Relaxed structures: Fm-3m Rh(110) on Pm-3m TiRu(110)

4 cells of Rh(110) on 3 of TiRu(110), with [1-10] along [1-11]; the film is strained by −1.1% and −1.1% in the plane and +1.0% along its normal. The learned potential PET-MAD placed the film on the substrate, for up to three pairs of terminations. DFT then relaxed up to 6 Å on each side of the interface, with the rest of the substrate held and the rest of the film rigid, and the same atoms of each slab alone.

The interface (Rh36Ru18Ti18), relaxed in r2SCAN+rVV10:
72
Lattice="3.0636 4.3326 0 -6.1272 4.3326 0 0 0 38.4" pbc="T T F"
Ti -3.058 2.167 7.46
Ti 0.006 2.167 7.46
Ti -3.058 6.499 7.46
Ru -4.587 4.33 7.627
Ru -1.523 4.33 7.627
Ru 1.541 4.33 7.627
Ti -6.123 4.332 9.588
Ti -3.059 4.332 9.588
Ti 0.004 4.332 9.588
Ru -1.529 2.165 9.655
Ru -4.593 6.498 9.655
Ru -1.529 6.498 9.655
Ti -0.002 2.166 11.8
Ru -4.594 4.332 11.825
Ru -1.531 4.332 11.825
Ru 1.533 4.332 11.825
Ti -3.065 6.498 11.8
Ti -0.002 6.498 11.8
Ru -1.537 2.178 13.94
Ru -4.59 6.486 13.94
Ti -3.063 4.333 13.988
Ti 0.001 4.343 13.975
Ru -1.532 6.499 13.955
Ti -3.063 8.654 13.975
Ru 1.533 4.332 16.038
Ti 0.001 2.165 16.095
Ru -4.592 4.344 16.131
Ru -1.534 4.321 16.129
Ti -3.044 6.492 16.177
Ti -0.018 6.507 16.175
Ru -1.611 2.068 18.121
Ru -4.515 6.596 18.124
Ti 0.013 0.137 18.298
Ti -0.011 4.195 18.293
Ru -1.528 6.497 18.297
Ti -3.057 4.336 18.616
Rh -1.46 3.318 20.329
Rh -4.656 5.335 20.329
Rh 0.075 5.509 20.291
Rh -3.127 7.477 20.291
Rh -0.763 1.069 21.622
Rh -3.838 3.252 21.615
Rh 0.774 3.251 21.623
Rh -2.277 5.4 21.615
Rh -1.531 3.241 22.979
Rh -4.585 5.412 22.979
Rh -0.002 5.409 22.967
Rh -3.049 7.576 22.966
Rh -0.761 1.079 24.323
Rh -3.826 3.246 24.328
Rh 0.773 3.241 24.323
Rh -2.289 5.407 24.328
Rh -1.526 3.243 25.685
Rh -4.59 5.41 25.685
Rh 0.006 5.41 25.685
Rh -3.058 7.576 25.685
Rh -0.76 1.076 26.987
Rh -3.824 3.243 26.987
Rh 0.772 3.243 26.987
Rh -2.292 5.409 26.987
Rh -1.524 3.243 28.364
Rh -4.588 5.41 28.364
Rh 0.008 5.41 28.364
Rh -3.056 7.576 28.364
Rh -0.759 1.075 29.732
Rh -3.823 3.241 29.732
Rh 0.773 3.241 29.732
Rh -2.291 5.407 29.732
Rh -1.523 3.24 30.955
Rh -4.587 5.406 30.955
Rh 0.009 5.406 30.955
Rh -3.055 7.573 30.955

The strained slab of Fm-3m Rh(110) alone (Rh36), relaxed in r2SCAN+rVV10:
36
Lattice="3.0636 4.3326 0 -6.1272 4.3326 0 0 0 24" pbc="T T F"
Rh -1.523 3.243 6.717
Rh -4.586 5.409 6.717
Rh 0.009 5.409 6.717
Rh -3.054 7.576 6.717
Rh -0.757 1.077 7.954
Rh -3.82 3.243 7.954
Rh 0.775 3.243 7.954
Rh -2.288 5.41 7.954
Rh -1.523 3.244 9.311
Rh -4.586 5.41 9.311
Rh 0.009 5.41 9.311
Rh -3.055 7.576 9.311
Rh -0.757 1.077 10.675
Rh -3.821 3.244 10.675
Rh 0.775 3.244 10.675
Rh -2.289 5.41 10.675
Rh -1.523 3.244 12.011
Rh -4.587 5.41 12.011
Rh 0.009 5.41 12.011
Rh -3.055 7.577 12.011
Rh -0.757 1.077 13.313
Rh -3.821 3.243 13.313
Rh 0.775 3.243 13.313
Rh -2.289 5.41 13.313
Rh -1.521 3.244 14.691
Rh -4.585 5.41 14.691
Rh 0.011 5.41 14.691
Rh -3.053 7.577 14.691
Rh -0.756 1.075 16.058
Rh -3.82 3.242 16.058
Rh 0.776 3.242 16.058
Rh -2.288 5.408 16.058
Rh -1.52 3.241 17.281
Rh -4.584 5.407 17.281
Rh 0.012 5.407 17.281
Rh -3.052 7.573 17.281
